Relaxed structures: P213 CoSi(110) on P42/mnm IrO2(100)

1 cell of CoSi(110) on 2 of IrO2(100), with [001] along [010]; the film is strained by +2.1% and +2.1% in the plane and −1.2% along its normal. The learned potential PET-MAD placed the film on the substrate, for up to three pairs of terminations. DFT then relaxed up to 6 Å on each side of the interface, with the rest of the substrate held and the rest of the film rigid, and the same atoms of each slab alone.

The interface (16 Co, 12 Ir, 24 O and 16 Si atoms), relaxed in r2SCAN+rVV10:
68
Lattice="0 4.4701 0 -6.3177 0 0 0 0 38.4" pbc="T T F"
O -3.161 1.662 6.506
O -0.002 1.662 6.506
Ir -4.742 2.199 7.508
Ir -1.583 2.199 7.508
O -3.162 3.123 8.357
O -0.003 3.123 8.357
O -4.738 0.891 8.907
O -1.579 0.891 8.907
Ir -3.158 0.009 9.75
Ir 0 0.009 9.75
O -4.738 3.613 10.621
O -1.579 3.613 10.621
O -3.159 1.378 11.141
O 0 1.378 11.141
Ir -4.738 2.235 12.008
Ir -1.579 2.235 12.008
O -3.159 3.09 12.862
O 0 3.09 12.862
O -4.738 0.855 13.388
O -1.579 0.855 13.388
Ir -3.159 4.465 14.242
Ir -0.002 4.467 14.245
O -4.739 3.573 15.036
O -1.58 3.577 15.072
O -6.316 1.338 15.67
O -3.174 1.338 15.662
Ir -1.588 2.229 16.485
Ir -4.746 2.279 16.471
O -3.152 3.188 17.222
O -0.017 3.191 17.256
O -1.583 0.896 17.951
O -4.767 1.127 18.189
Ir -0.084 4.425 18.841
Ir -3.113 4.457 18.796
O -4.758 3.307 19.507
O -1.622 3.299 19.463
Si -5.035 1.69 19.886
Si -2.367 1.182 20.772
Co -4.267 4.373 20.979
Co -1.757 3.331 21.386
Co -0.21 1.095 21.513
Si -5.942 3.358 22.206
Co -4.048 2.016 22.292
Si -3.311 4.169 22.911
Si -1.776 1.953 23.199
Co -1.092 4.264 23.749
Si -5.517 1.121 23.766
Co -4.918 3.293 24.442
Co -3.349 1.085 24.693
Co -0.853 2.018 25.304
Si -2.754 3.354 25.317
Si -0.184 4.189 25.891
Si -4.936 1.952 26.278
Co -4.252 4.258 26.825
Si -2.359 1.124 26.851
Co -1.764 3.303 27.462
Co -0.192 1.064 27.705
Co -4.034 2.027 28.352
Si -5.9 3.36 28.369
Si -3.373 4.19 28.932
Si -1.764 1.951 29.292
Co -1.087 4.257 29.79
Si -5.469 1.139 30.059
Co -4.946 3.333 30.544
Co -3.275 1.038 30.708
Co -0.865 2.042 31.337
Si -2.771 3.309 31.324
Si -0.316 4.25 31.9

The strained slab of P213 CoSi(110) alone (16 Co and 16 Si atoms), relaxed in r2SCAN+rVV10:
32
Lattice="0 4.4701 0 -6.3177 0 0 0 0 25.6" pbc="T T F"
Si -4.799 2.044 6.952
Si -2.337 1.099 7.503
Co -4.253 4.305 7.529
Co -1.854 3.296 8.154
Co -0.17 1.128 8.306
Si -5.979 3.412 8.819
Co -4.033 2.061 9.078
Si -3.353 4.226 9.575
Si -1.754 1.982 9.934
Si -5.542 1.154 10.502
Co -1.099 4.296 10.51
Co -4.931 3.333 11.157
Co -3.366 1.114 11.412
Co -0.869 2.061 12.035
Si -2.77 3.393 12.021
Si -0.194 4.224 12.612
Si -4.947 1.988 12.998
Co -4.262 4.294 13.545
Si -2.37 1.16 13.572
Co -1.775 3.339 14.183
Co -0.202 1.1 14.426
Co -4.045 2.063 15.073
Si -5.91 3.396 15.09
Si -3.383 4.226 15.653
Si -1.774 1.987 16.013
Co -1.098 4.293 16.511
Si -5.48 1.175 16.779
Co -4.956 3.369 17.264
Co -3.286 1.074 17.428
Si -2.781 3.345 18.045
Co -0.875 2.078 18.058
Si -0.327 4.286 18.62
